Relaxed point defects in LaAlO3 (Pm-3m)

Each is one defect in a periodic cell, named by the atoms that it adds and removes. Nearby atoms may have rearranged, and its site needn't be the most stable one. Unless it was free, the lattice is the bulk crystal's, which may come from another functional.

One O vacancy (Al16La16O47, charge +2), loosely relaxed in r2SCAN:
79
Lattice="7.5744 7.5744 0 7.5744 0 -7.5744 0 7.5744 -7.5744" pbc="T T T"
O 9.321 7.636 -13.264
Al 9.642 9.469 -13.257
O 13.238 11.36 -13.267
Al 13.272 13.259 -13.256
O 5.829 7.636 -13.244
O 9.476 5.693 -11.364
O 5.813 9.477 -11.419
O 9.323 9.463 -11.425
O 13.246 9.482 -11.365
O 13.247 13.249 -11.363
O 9.479 13.264 -11.362
La 7.575 7.503 -11.291
La 11.403 11.387 -11.341
La 11.323 15.126 -11.339
O 5.674 3.787 -9.455
Al 5.674 5.681 -9.469
O 7.575 5.688 -9.465
Al 9.476 5.681 -9.469
O 1.914 7.576 -9.453
O 5.663 7.576 -9.48
O 9.486 7.577 -9.467
O 13.239 7.576 -9.479
Al 5.697 9.468 -9.47
Al 9.45 9.47 -9.472
O 11.361 9.474 -9.471
Al 13.272 9.468 -9.467
O 9.475 11.362 -9.479
Al 9.476 13.256 -9.468
O 11.363 13.25 -9.468
O 7.574 9.463 -9.431
La 7.574 3.861 -7.646
O 1.908 5.676 -7.573
O 5.669 5.686 -7.573
O 9.487 5.671 -7.575
O 13.239 5.696 -7.575
La 3.834 7.552 -7.597
La 7.577 7.596 -7.556
La 11.323 7.552 -7.598
O 5.68 9.459 -7.571
O 9.472 9.476 -7.574
La 7.575 11.341 -7.556
La 11.318 11.386 -7.6
La 7.579 15.078 -7.645
O 5.822 1.882 -7.516
O 9.321 1.906 -7.513
Al 5.509 1.892 -5.681
O 5.828 3.722 -5.692
O 9.343 3.732 -5.672
O 1.906 3.785 -5.672
Al 1.876 5.682 -5.682
O 3.789 5.683 -5.68
Al 5.701 5.68 -5.681
O 7.576 5.718 -5.684
Al 9.453 5.68 -5.681
O 11.363 5.693 -5.677
O 5.682 7.577 -5.67
O 9.47 7.579 -5.691
O 3.82 9.455 -5.683
Al 5.688 9.468 -5.681
O 7.575 9.476 -5.677
Al 9.462 9.469 -5.682
O 11.33 9.468 -5.687
O 7.574 13.207 -5.685
O 1.906 1.883 -3.79
La 3.743 3.81 -3.763
O 5.671 5.667 -3.79
La 3.832 7.55 -3.766
La 7.574 7.596 -3.809
La 7.575 11.342 -3.808
La 7.573 3.863 -3.715
Al 1.876 1.894 -1.891
O 3.786 1.901 -1.885
O 1.899 3.786 -1.901
O 5.674 3.787 -1.886
O 3.787 5.676 -1.901
Al 5.673 5.681 -1.895
O 7.575 5.686 -1.892
O 7.575 9.462 -1.94
La 3.829 3.811 -0.022

One O vacancy (Al16La16O47, charge +1, atomic moments summing to 0.4 μB), relaxed in r2SCAN:
79
Lattice="7.5744 7.5744 0 7.5744 0 -7.5744 0 7.5744 -7.5744" pbc="T T T"
O 9.384 7.605 -13.278
Al 9.572 9.467 -13.257
Al 13.264 13.255 -13.256
O 5.759 7.604 -13.23
O 9.425 11.334 -13.234
O 9.469 5.706 -11.363
O 9.412 9.447 -11.391
O 13.241 9.496 -11.364
O 13.255 13.232 -11.363
La 7.577 7.548 -11.331
La 11.381 11.376 -11.348
La 11.345 15.134 -11.349
Al 5.681 5.682 -9.469
O 7.575 5.7 -9.459
Al 9.469 5.681 -9.469
O 5.654 7.577 -9.495
O 13.231 7.577 -9.492
Al 5.689 9.469 -9.468
O 7.575 9.451 -9.458
Al 9.46 9.469 -9.467
O 11.362 9.486 -9.46
Al 13.264 9.47 -9.47
O 9.461 11.362 -9.491
O 11.362 13.239 -9.475
Al 9.469 13.256 -9.468
O 5.689 3.787 -9.443
O 1.923 7.576 -9.443
O 9.495 7.576 -9.447
O 5.69 11.362 -9.444
La 7.575 3.819 -7.603
O 5.665 5.707 -7.574
O 9.488 5.658 -7.574
O 13.237 5.708 -7.574
La 3.809 7.561 -7.59
La 7.574 7.584 -7.566
La 11.343 7.562 -7.589
O 5.685 9.443 -7.573
O 9.466 9.493 -7.573
La 7.575 11.353 -7.565
La 11.342 11.377 -7.589
O 9.485 13.234 -7.574
La 7.578 15.121 -7.604
O 5.755 1.871 -7.546
O 9.398 1.919 -7.547
Al 5.577 1.894 -5.682
O 1.917 3.787 -5.657
O 5.731 3.759 -5.707
Al 1.885 5.681 -5.681
O 3.787 5.7 -5.674
Al 5.69 5.683 -5.681
O 7.576 5.683 -5.689
Al 9.461 5.682 -5.681
O 11.362 5.698 -5.672
O 5.695 7.576 -5.655
O 9.458 7.577 -5.706
O 3.804 9.447 -5.69
Al 5.685 9.468 -5.681
O 7.575 9.487 -5.672
Al 9.465 9.469 -5.681
O 11.346 9.453 -5.691
O 5.655 11.361 -5.708
O 7.574 13.219 -5.689
O 5.737 1.919 -3.817
La 3.766 3.803 -3.774
La 7.573 3.817 -3.758
O 5.679 5.656 -3.789
O 9.471 5.703 -3.789
La 3.809 7.561 -3.774
La 7.575 7.584 -3.797
O 9.484 9.444 -3.789
La 7.575 11.354 -3.796
Al 1.887 1.894 -1.895
O 3.788 1.913 -1.886
O 1.885 3.787 -1.917
O 3.788 5.665 -1.903
Al 5.68 5.681 -1.894
O 7.575 5.697 -1.888
O 7.576 9.451 -1.922
La 3.808 3.801 -0.015

One La vacancy (Al16La15O48, charge -3), relaxed in r2SCAN:
79
Lattice="7.5744 7.5744 0 7.5744 0 -7.5744 0 7.5744 -7.5744" pbc="T T T"
Al 9.446 9.438 -13.285
O 9.494 11.361 -13.254
O 13.235 11.355 -13.267
Al 13.285 13.278 -13.285
O 5.632 7.571 -13.182
O 9.526 7.57 -13.19
O 11.361 13.261 -13.246
La 7.576 7.57 -11.48
O 9.479 9.471 -11.363
O 13.249 9.483 -11.369
La 11.367 11.356 -11.366
O 9.47 13.244 -11.37
O 13.26 13.233 -11.363
La 11.368 15.146 -11.369
O 5.683 3.787 -9.469
Al 5.687 5.681 -9.469
O 7.577 5.685 -9.462
Al 9.468 5.681 -9.468
O 1.973 7.569 -9.54
O 5.679 7.57 -9.486
O 9.478 7.571 -9.474
Al 5.687 9.46 -9.468
O 7.577 9.456 -9.475
Al 9.468 9.462 -9.469
O 11.361 9.476 -9.48
O 5.684 11.354 -9.464
O 9.472 11.354 -9.482
O 7.578 13.188 -9.534
O 11.368 13.238 -9.49
Al 13.283 9.439 -9.447
Al 9.446 13.276 -9.447
La 7.579 3.668 -7.58
O 1.976 5.605 -7.579
O 13.184 5.621 -7.579
O 5.67 5.689 -7.578
O 9.481 5.681 -7.578
La 3.675 7.574 -7.577
La 7.578 7.571 -7.575
La 11.481 7.571 -7.577
O 5.69 9.448 -7.578
O 9.469 9.466 -7.578
O 13.189 9.527 -7.579
La 3.79 11.355 -7.578
La 11.365 11.354 -7.579
La 7.576 11.473 -7.58
Al 5.708 1.865 -5.711
O 1.921 3.781 -5.675
O 5.659 3.786 -5.688
Al 1.872 5.703 -5.711
O 3.794 5.686 -5.668
Al 5.687 5.68 -5.687
O 7.577 5.654 -5.697
Al 9.467 5.681 -5.688
O 5.706 7.57 -5.669
O 9.449 7.572 -5.681
O 3.795 9.455 -5.682
Al 5.688 9.46 -5.687
O 7.578 9.488 -5.682
Al 9.468 9.462 -5.688
O 11.361 9.454 -5.678
O 7.577 1.97 -5.617
O 7.579 13.17 -5.627
O 1.907 1.898 -3.793
O 5.676 1.909 -3.788
La 3.791 3.782 -3.791
La 7.576 3.785 -3.789
O 1.895 5.67 -3.787
O 5.684 5.657 -3.793
La 3.79 7.572 -3.796
La 7.576 11.359 -3.789
La 7.576 7.569 -3.677
O 5.608 7.571 -1.975
O 7.577 9.525 -1.968
Al 1.871 1.863 -1.872
O 3.793 1.901 -1.9
O 1.896 3.787 -1.902
O 3.788 5.664 -1.912
Al 5.71 5.703 -1.872
O 1.959 1.955 -0.003

One La vacancy (Al16La15O48, charge -2, atomic moments summing to 0.9 μB), loosely relaxed in r2SCAN:
79
Lattice="7.5744 7.5744 0 7.5744 0 -7.5744 0 7.5744 -7.5744" pbc="T T T"
Al 9.441 9.44 -13.292
O 13.112 11.356 -13.312
Al 13.283 13.284 -13.289
O 9.406 7.574 -13.239
O 9.622 11.348 -13.205
O 5.729 7.57 -13.124
La 7.565 7.563 -11.461
O 9.412 5.731 -11.361
O 9.544 9.411 -11.368
O 13.181 9.531 -11.363
La 7.573 11.365 -11.351
La 11.373 11.36 -11.372
O 13.315 13.179 -11.363
La 7.573 3.777 -11.346
O 13.073 7.572 -9.58
O 7.579 9.282 -9.561
O 9.341 3.796 -9.518
Al 5.682 5.687 -9.467
Al 9.472 5.688 -9.467
O 2.084 7.57 -9.487
O 5.509 7.57 -9.539
Al 5.691 9.449 -9.471
Al 9.466 9.452 -9.466
O 9.33 11.347 -9.532
O 11.359 13.094 -9.543
O 5.825 3.797 -9.415
O 7.576 5.848 -9.412
O 9.652 7.57 -9.398
Al 13.293 9.437 -9.44
O 11.361 9.62 -9.419
O 5.826 11.342 -9.411
Al 9.444 13.274 -9.449
O 5.658 1.923 -7.579
O 9.473 2.003 -7.579
La 7.567 3.675 -7.58
La 3.806 3.768 -7.573
O 2.022 5.56 -7.578
O 9.54 5.626 -7.578
O 13.131 5.661 -7.578
O 5.601 5.757 -7.578
La 3.704 7.577 -7.584
La 7.575 7.568 -7.583
La 11.481 7.573 -7.575
O 5.764 9.389 -7.578
O 9.384 9.532 -7.579
La 7.566 11.457 -7.577
O 7.578 5.498 -5.77
O 3.803 9.314 -5.754
O 11.35 9.318 -5.75
Al 5.709 1.858 -5.717
O 5.53 3.787 -5.732
Al 1.874 5.698 -5.709
Al 5.692 5.682 -5.69
Al 9.463 5.675 -5.689
O 9.293 7.572 -5.732
Al 5.698 9.458 -5.684
Al 9.46 9.467 -5.688
O 7.579 13.062 -5.68
O 7.575 2.079 -5.574
O 2.052 3.789 -5.625
O 3.796 5.831 -5.613
O 11.353 5.813 -5.625
O 5.869 7.57 -5.6
O 7.578 9.637 -5.61
O 1.974 1.846 -3.792
O 5.612 1.964 -3.793
La 3.798 3.78 -3.795
O 5.744 5.612 -3.792
O 9.41 5.725 -3.798
La 3.794 7.571 -3.8
La 11.374 7.574 -3.814
La 7.584 7.566 -3.682
O 3.799 5.528 -1.968
O 7.58 9.419 -2.037
Al 1.865 1.864 -1.87
Al 5.716 5.706 -1.865
O 7.578 5.728 -1.915
O 3.792 2.037 -1.836
La 3.794 3.791 -0.002

One Al vacancy (Al15La16O48, charge -3), loosely relaxed in r2SCAN:
79
Lattice="7.5744 7.5744 0 7.5744 0 -7.5744 0 7.5744 -7.5744" pbc="T T T"
La 7.683 7.677 -15.038
La 11.25 11.257 -15.038
Al 13.254 13.254 -13.255
O 15.14 13.23 -13.232
La 7.682 7.678 -11.469
La 11.247 7.682 -11.473
La 7.684 11.253 -11.47
La 11.253 11.257 -11.47
O 5.687 9.477 -11.351
O 13.23 13.247 -11.365
La 7.54 3.819 -11.328
La 3.817 7.538 -11.329
O 9.443 9.462 -11.224
O 7.563 1.897 -9.461
Al 5.68 5.68 -9.469
O 7.575 5.679 -9.497
Al 9.467 5.68 -9.468
O 5.685 7.576 -9.479
Al 5.68 9.467 -9.467
O 11.371 9.462 -9.475
Al 13.254 9.467 -9.467
O 5.674 11.358 -9.456
O 9.473 11.369 -9.451
O 13.249 11.359 -9.47
Al 9.467 13.254 -9.468
O 3.784 5.687 -9.45
O 11.359 5.679 -9.439
O 9.466 7.565 -9.436
O 7.565 9.472 -9.412
Al 9.469 9.467 -9.41
La 3.817 3.823 -7.605
O 5.701 5.682 -7.574
O 9.44 5.696 -7.583
La 7.54 7.537 -7.606
La 11.391 7.539 -7.609
O 5.672 9.456 -7.583
O 9.501 9.475 -7.563
O 13.199 9.468 -7.582
La 7.541 11.394 -7.606
O 9.45 13.221 -7.582
O 5.705 13.261 -7.57
La 7.686 3.675 -7.462
La 3.67 7.682 -7.464
Al 5.622 1.895 -5.679
O 7.435 1.893 -5.704
O 5.654 3.796 -5.684
O 9.465 3.923 -5.674
Al 1.894 5.622 -5.68
O 3.796 5.653 -5.701
Al 5.68 5.68 -5.68
O 7.563 5.706 -5.66
Al 9.465 5.737 -5.681
O 11.368 5.703 -5.703
O 1.894 7.435 -5.685
O 5.705 7.563 -5.677
O 9.466 7.584 -5.689
O 13.232 7.566 -5.674
O 3.924 9.466 -5.656
Al 5.737 9.465 -5.681
O 7.584 9.465 -5.715
Al 9.467 9.467 -5.681
O 9.466 11.349 -5.672
O 5.703 11.368 -5.685
O 3.775 1.894 -5.645
La 3.82 3.823 -3.755
O 1.919 5.661 -3.777
O 5.659 5.677 -3.786
O 9.483 5.711 -3.778
La 7.542 7.538 -3.753
O 5.736 9.464 -3.778
O 9.433 9.46 -3.798
Al 1.891 1.892 -1.951
O 3.794 1.889 -1.949
O 1.894 3.795 -1.925
Al 5.68 5.679 -1.891
O 7.576 5.671 -1.911
O 5.687 7.575 -1.89
O 9.461 7.565 -1.91
O 1.916 1.898 -0.137

One Al vacancy (Al15La16O48, charge -2, atomic moments summing to 0.9 μB), loosely relaxed in r2SCAN:
79
Lattice="7.5744 7.5744 0 7.5744 0 -7.5744 0 7.5744 -7.5744" pbc="T T T"
La 11.256 11.251 -15.054
La 7.666 7.664 -15.039
Al 13.254 13.254 -13.254
O 7.565 5.682 -13.068
O 5.631 7.568 -13.088
O 11.495 9.504 -13.106
La 7.676 7.677 -11.455
La 11.276 7.675 -11.455
La 11.266 11.269 -11.471
La 7.685 11.283 -11.448
O 13.051 13.073 -11.371
La 7.551 3.814 -11.328
La 3.814 7.547 -11.333
O 5.842 9.637 -11.343
O 9.325 9.353 -11.22
O 7.577 5.68 -9.664
O 5.736 7.578 -9.653
O 11.38 9.451 -9.635
O 9.519 11.378 -9.601
Al 5.684 5.685 -9.481
Al 9.467 5.68 -9.468
Al 5.68 9.467 -9.468
Al 13.254 9.467 -9.467
Al 9.467 13.254 -9.468
Al 9.478 9.477 -9.411
O 7.555 1.905 -9.302
O 5.675 3.788 -9.323
O 3.787 5.745 -9.292
O 11.357 5.68 -9.268
O 1.842 7.555 -9.333
O 9.457 7.571 -9.286
O 7.572 9.509 -9.259
O 5.622 11.356 -9.283
La 3.826 3.823 -7.612
O 9.285 5.546 -7.592
O 5.837 5.813 -7.582
La 7.544 7.544 -7.606
La 11.382 7.552 -7.603
O 5.52 9.297 -7.593
O 13.046 9.339 -7.576
O 9.664 9.634 -7.564
La 7.545 11.386 -7.602
O 9.312 13.079 -7.578
O 5.879 13.433 -7.563
La 7.657 3.683 -7.484
La 3.68 7.657 -7.484
O 11.368 5.677 -5.869
O 9.495 7.583 -5.853
O 7.582 9.435 -5.883
O 7.44 1.856 -5.825
O 5.691 3.799 -5.819
O 3.797 5.629 -5.84
O 1.898 7.442 -5.804
O 5.727 11.366 -5.845
Al 5.624 1.905 -5.671
Al 1.902 5.625 -5.671
Al 5.679 5.68 -5.681
Al 9.457 5.735 -5.689
Al 5.735 9.454 -5.69
Al 9.467 9.467 -5.68
O 9.46 3.918 -5.559
O 3.777 1.924 -5.475
O 1.863 3.777 -5.506
O 7.561 5.729 -5.523
O 5.67 7.56 -5.541
La 3.816 3.818 -3.755
O 5.522 5.545 -3.779
O 2.077 5.812 -3.769
O 9.622 5.858 -3.783
O 9.27 9.299 -3.795
O 5.889 9.595 -3.783
La 7.532 7.532 -3.75
O 3.788 1.85 -2.104
O 1.904 3.788 -2.074
O 7.572 5.615 -2.068
O 5.681 7.57 -2.039
Al 1.882 1.882 -1.948
Al 5.676 5.674 -1.88
O 2.032 2.004 -0.14

One interstitial O atom (Al16La16O49, charge -2), loosely relaxed in r2SCAN:
81
Lattice="7.5744 7.5744 0 7.5744 0 -7.5744 0 7.5744 -7.5744" pbc="T T T"
Al 9.45 9.45 -13.473
O 9.586 11.331 -13.37
O 13.347 15.13 -13.348
O 9.317 7.576 -13.235
Al 13.245 13.243 -13.216
O 13.127 11.358 -13.138
O 11.391 9.307 -12.99
O 7.517 9.613 -12.953
O 5.684 5.789 -11.352
La 7.573 7.613 -11.387
La 11.329 7.596 -11.355
O 5.654 9.304 -11.354
La 7.595 11.33 -11.352
La 11.327 11.287 -11.381
O 9.465 13.16 -11.354
O 9.476 9.536 -11.315
O 5.833 11.351 -9.553
O 13.36 11.351 -9.566
Al 5.666 5.665 -9.488
Al 9.448 5.666 -9.453
O 2.017 7.58 -9.469
O 9.59 7.56 -9.535
O 7.559 9.312 -9.461
Al 13.258 9.448 -9.47
Al 5.652 9.454 -9.477
Al 9.456 9.456 -9.463
O 11.349 13.108 -9.475
Al 9.463 13.246 -9.454
O 7.557 5.802 -9.421
O 5.554 7.552 -9.355
O 13.072 7.55 -9.36
O 11.354 9.593 -9.431
O 9.318 11.349 -9.362
O 9.32 3.765 -9.336
O 5.644 1.979 -7.561
O 5.632 5.565 -7.557
O 1.891 5.693 -7.565
O 9.473 5.792 -7.565
La 7.574 7.574 -7.574
La 11.336 7.572 -7.555
O 2.938 9.427 -7.589
O 9.441 9.366 -7.568
O 5.706 9.558 -7.566
La 7.563 11.334 -7.558
La 11.347 11.337 -7.576
O 5.678 13.151 -7.576
O 8.392 1.847 -7.538
La 7.481 3.842 -7.546
La 3.855 7.459 -7.529
O 2.018 3.767 -5.765
O 5.836 7.553 -5.775
Al 5.68 1.884 -5.651
O 7.565 5.53 -5.678
Al 1.871 5.666 -5.676
Al 9.465 5.659 -5.678
O 11.354 5.797 -5.67
O 11.351 9.316 -5.699
Al 9.453 9.449 -5.67
Al 5.654 9.452 -5.655
O 7.554 9.593 -5.677
O 7.563 13.105 -5.691
O 5.507 3.782 -5.573
Al 5.668 5.666 -5.641
O 3.765 5.806 -5.628
O 9.325 7.556 -5.599
O 1.882 1.964 -3.818
La 3.751 3.747 -3.783
O 1.845 5.584 -3.776
O 5.683 5.778 -3.781
La 7.581 7.595 -3.776
O 5.659 9.353 -3.774
La 7.581 11.291 -3.751
La 3.751 0.046 -3.739
O 3.817 2.047 -2.165
O 7.527 9.312 -2.148
O 3.773 5.524 -1.913
Al 5.667 5.662 -1.921
O 7.567 5.801 -1.902
Al 1.886 1.881 -1.661
La 3.851 3.842 -0.012
La 7.475 7.456 -0.026

One interstitial O atom (Al16La16O49, charge -1, atomic moments summing to 0.9 μB), loosely relaxed in r2SCAN:
81
Lattice="7.5744 7.5744 0 7.5744 0 -7.5744 0 7.5744 -7.5744" pbc="T T T"
O 13.353 15.121 -13.375
O 9.596 11.345 -13.343
Al 13.24 13.236 -13.242
O 9.319 7.558 -13.072
Al 9.397 9.461 -13.147
O 13.108 11.346 -13.136
O 7.498 9.619 -12.82
O 5.681 5.773 -11.353
La 3.795 7.58 -11.36
La 11.343 7.582 -11.352
O 5.64 9.248 -11.356
La 11.352 11.328 -11.354
O 9.467 13.111 -11.354
La 7.53 7.575 -11.344
O 9.541 9.589 -11.284
La 7.577 11.381 -11.314
O 5.803 3.77 -9.573
O 9.58 7.557 -9.571
O 5.818 11.358 -9.581
Al 5.669 5.662 -9.464
Al 9.451 5.66 -9.468
O 7.559 9.332 -9.462
Al 5.65 9.455 -9.501
O 11.358 13.1 -9.469
Al 9.472 13.251 -9.463
O 9.309 3.776 -9.372
O 7.555 5.796 -9.424
Al 9.465 9.456 -9.44
Al 13.279 9.451 -9.447
O 11.374 9.579 -9.383
O 5.554 7.549 -9.33
O 13.109 7.56 -9.34
O 9.338 11.353 -9.309
O 2.727 9.4 -7.929
La 7.535 3.823 -7.558
La 11.375 3.815 -7.583
O 5.636 5.543 -7.554
O 1.891 5.797 -7.564
O 9.471 5.783 -7.568
La 7.565 7.565 -7.568
La 11.348 7.556 -7.56
O 9.436 9.318 -7.567
O 5.625 9.575 -7.594
La 7.553 11.333 -7.569
La 11.361 11.34 -7.564
O 5.673 13.12 -7.578
La 7.493 15.039 -7.599
O 5.732 2.002 -7.536
La 3.832 7.477 -7.53
O 8.56 1.818 -7.177
O 5.801 7.558 -5.795
O 9.577 11.35 -5.822
O 7.565 5.553 -5.681
Al 1.865 5.676 -5.665
Al 5.673 5.666 -5.655
Al 9.463 5.66 -5.668
O 11.354 5.79 -5.675
O 11.351 9.333 -5.713
Al 5.634 9.451 -5.679
Al 9.447 9.455 -5.694
O 7.536 9.584 -5.711
O 7.554 13.095 -5.694
Al 5.687 1.88 -5.632
O 3.767 5.801 -5.637
O 9.332 7.559 -5.564
O 3.76 9.306 -5.581
O 5.524 3.784 -5.547
La 3.768 3.796 -3.816
O 1.846 5.531 -3.778
O 5.684 5.801 -3.78
La 7.569 7.576 -3.781
O 5.659 9.339 -3.776
O 9.407 9.582 -3.846
La 7.564 11.334 -3.78
O 3.836 2.06 -2.253
O 9.588 7.557 -2.052
Al 1.936 1.89 -1.981
O 7.584 9.312 -1.997
O 3.776 5.547 -1.91
Al 5.665 5.667 -1.903
O 7.57 5.795 -1.901

One interstitial La atom (Al16La17O48, charge +3), loosely relaxed in r2SCAN:
81
Lattice="7.5744 7.5744 0 7.5744 0 -7.5744 0 7.5744 -7.5744" pbc="T T T"
O 9.232 9.233 -15.14
La 11.398 11.397 -15.136
O 13.41 13.411 -15.138
La 7.598 7.601 -13.873
O 13.244 11.379 -13.276
O 11.381 13.243 -13.273
Al 9.568 9.567 -13.173
Al 13.197 13.195 -13.181
O 7.588 5.56 -13.048
O 5.56 7.587 -13.046
O 9.579 7.59 -12.93
O 7.591 9.577 -12.926
La 7.587 3.807 -11.356
La 3.808 7.589 -11.354
O 13.086 9.52 -11.397
La 11.401 11.397 -11.353
O 9.521 13.086 -11.397
O 5.663 5.659 -11.296
La 11.385 7.588 -11.346
O 9.669 9.665 -11.313
La 7.584 11.384 -11.345
La 7.563 7.558 -10.938
O 9.498 7.59 -9.556
O 7.591 9.497 -9.558
Al 13.183 9.55 -9.524
Al 9.553 13.181 -9.525
O 5.685 3.789 -9.417
O 3.791 5.682 -9.419
Al 5.662 5.66 -9.413
O 7.59 5.693 -9.407
Al 9.515 5.66 -9.419
O 11.379 5.665 -9.428
O 5.692 7.589 -9.41
Al 5.662 9.514 -9.419
Al 9.513 9.511 -9.428
O 5.667 11.379 -9.424
O 9.481 3.791 -9.272
O 3.793 9.481 -9.271
O 11.379 9.498 -9.273
O 9.498 11.377 -9.276
O 5.953 1.756 -7.56
La 3.811 3.809 -7.561
La 7.58 3.774 -7.561
O 5.669 5.673 -7.563
O 9.511 5.829 -7.562
O 1.759 5.95 -7.564
La 3.773 7.582 -7.562
La 7.589 7.586 -7.565
La 11.381 7.587 -7.567
O 9.346 9.347 -7.564
O 5.832 9.505 -7.562
La 7.587 11.38 -7.563
O 9.482 3.792 -5.853
O 3.793 9.481 -5.855
O 11.377 9.494 -5.853
O 9.495 11.379 -5.852
O 5.683 3.789 -5.709
O 3.789 5.685 -5.707
Al 5.661 5.66 -5.712
O 7.59 5.693 -5.72
Al 9.515 5.66 -5.706
O 5.693 7.589 -5.72
Al 5.661 9.514 -5.706
Al 9.512 9.513 -5.702
Al 5.605 1.978 -5.602
Al 1.976 5.608 -5.602
O 9.498 7.591 -5.571
O 7.591 9.496 -5.571
La 7.557 7.558 -4.182
O 2.092 2.091 -3.817
La 3.824 3.824 -3.777
O 5.659 5.659 -3.831
O 5.513 1.944 -3.73
O 1.942 5.515 -3.73
O 9.584 7.589 -2.2
O 7.589 9.58 -2.2
O 7.588 5.559 -2.077
O 5.558 7.587 -2.076
Al 1.993 1.992 -1.955
Al 5.621 5.621 -1.947
La 7.604 7.598 -1.254

One interstitial La atom (Al16La17O48, charge +2, atomic moments summing to 0.8 μB), loosely relaxed in r2SCAN:
81
Lattice="7.5744 7.5744 0 7.5744 0 -7.5744 0 7.5744 -7.5744" pbc="T T T"
O 9.241 9.241 -15.138
La 11.393 11.392 -15.138
O 13.402 13.401 -15.138
La 7.594 7.596 -13.868
O 13.232 11.376 -13.283
O 11.377 13.233 -13.281
Al 9.565 9.563 -13.174
Al 13.194 13.192 -13.18
O 7.588 5.526 -13.057
O 5.529 7.586 -13.052
O 9.6 7.588 -12.934
O 7.59 9.601 -12.932
La 7.587 3.81 -11.352
La 3.812 7.586 -11.353
O 13.088 9.528 -11.397
La 11.398 11.396 -11.351
O 9.529 13.09 -11.397
O 5.651 5.647 -11.299
O 9.664 9.661 -11.31
La 7.586 11.385 -11.346
La 7.572 7.57 -10.938
O 9.518 7.592 -9.544
O 7.592 9.516 -9.544
Al 13.183 9.55 -9.524
Al 9.552 13.182 -9.525
O 5.681 3.791 -9.412
O 3.793 5.677 -9.414
Al 5.664 5.663 -9.415
O 7.591 5.68 -9.408
Al 9.515 5.659 -9.42
O 11.376 5.655 -9.421
O 5.677 7.591 -9.411
Al 5.66 9.515 -9.419
Al 9.517 9.516 -9.425
O 5.659 11.377 -9.418
O 9.485 3.791 -9.277
O 3.792 9.489 -9.275
O 11.379 9.511 -9.277
O 9.508 11.378 -9.279
O 5.943 1.765 -7.562
La 3.812 3.812 -7.564
La 7.584 3.768 -7.562
O 5.674 5.677 -7.563
O 9.505 5.822 -7.563
O 1.767 5.94 -7.565
La 3.77 7.584 -7.562
La 7.588 7.586 -7.565
La 11.385 7.589 -7.565
O 9.353 9.355 -7.564
O 5.825 9.502 -7.563
La 7.59 11.384 -7.563
O 3.792 9.485 -5.85
O 11.378 9.507 -5.851
O 9.49 3.791 -5.849
O 9.51 11.378 -5.85
O 5.677 3.792 -5.713
O 3.792 5.681 -5.712
Al 5.663 5.663 -5.71
O 7.591 5.678 -5.717
Al 9.516 5.659 -5.707
O 5.682 7.59 -5.716
Al 5.66 9.514 -5.707
Al 9.517 9.516 -5.704
Al 5.608 1.977 -5.603
Al 1.976 5.608 -5.603
O 9.517 7.591 -5.583
O 7.593 9.517 -5.582
La 7.571 7.569 -4.18
O 2.089 2.087 -3.818
La 3.822 3.823 -3.776
O 5.648 5.647 -3.828
La 3.813 7.586 -3.773
O 5.514 1.955 -3.73
O 1.951 5.515 -3.73
O 9.606 7.589 -2.192
O 7.589 9.601 -2.195
O 7.587 5.526 -2.073
O 5.523 7.586 -2.069
Al 1.99 1.989 -1.953
Al 5.619 5.619 -1.946
La 7.6 7.595 -1.264

One interstitial Al atom (Al17La16O48, charge +3), loosely relaxed in r2SCAN:
81
Lattice="7.5744 7.5744 0 7.5744 0 -7.5744 0 7.5744 -7.5744" pbc="T T T"
Al 8.72 7.574 -13.989
O 7.685 6.176 -13.302
O 7.71 8.982 -13.279
O 11.395 9.759 -13.276
O 11.355 13.104 -13.258
Al 13.261 13.339 -13.276
Al 9.589 9.657 -13.138
O 5.704 5.847 -11.377
O 5.692 9.321 -11.376
O 13.236 9.485 -11.389
O 9.455 13.105 -11.373
O 9.478 9.761 -11.329
La 15.142 11.336 -11.338
La 11.387 11.474 -11.343
La 7.556 7.576 -11.177
La 11.481 7.601 -11.244
O 9.422 7.585 -9.608
O 13.153 7.589 -9.57
O 13.149 11.436 -9.572
O 7.516 1.983 -9.496
Al 9.47 5.635 -9.455
Al 5.684 5.709 -9.463
O 11.337 5.69 -9.486
O 3.77 5.847 -9.453
Al 5.686 9.461 -9.463
Al 9.468 9.532 -9.459
O 11.336 9.48 -9.458
O 7.584 9.581 -9.475
Al 13.174 9.616 -9.55
Al 9.45 13.336 -9.466
O 7.584 5.592 -9.449
O 3.773 9.323 -9.437
O 5.809 7.583 -9.338
O 9.529 3.692 -9.186
O 9.526 11.472 -9.201
La 14.641 7.593 -8.094
O 5.672 1.987 -7.633
La 7.54 3.825 -7.616
La 11.393 3.836 -7.581
O 5.682 5.586 -7.565
O 9.473 5.839 -7.577
La 3.964 7.583 -7.59
La 7.587 7.586 -7.562
La 11.221 7.588 -7.57
O 9.447 9.334 -7.578
O 5.701 9.581 -7.567
La 11.385 11.342 -7.585
La 7.543 11.353 -7.607
O 1.851 6.174 -7.456
O 1.848 8.981 -7.439
O 9.262 3.804 -5.887
O 13 7.59 -5.873
O 9.261 11.374 -5.889
Al 5.68 1.835 -5.698
O 3.777 2.075 -5.703
O 3.836 5.377 -5.682
Al 5.695 5.636 -5.681
Al 9.461 5.677 -5.693
O 7.574 5.838 -5.699
O 5.544 7.585 -5.732
O 7.573 9.335 -5.678
Al 5.691 9.533 -5.683
Al 9.458 9.499 -5.692
O 5.967 3.691 -5.618
O 9.59 7.588 -5.559
O 5.948 11.472 -5.624
Al 2.032 5.52 -5.546
O 2.33 7.528 -5.249
La 7.577 7.583 -3.93
O 1.895 2.072 -3.797
La 3.81 3.694 -3.762
La 7.576 3.832 -3.757
O 5.688 5.694 -3.815
La 11.351 7.585 -3.8
O 1.875 5.383 -3.742
O 9.277 7.588 -2.147
O 5.578 3.737 -2.002
Al 5.601 5.56 -1.978
Al 1.878 1.837 -1.896
O 7.517 5.614 -1.909
O 5.659 5.617 -0.062
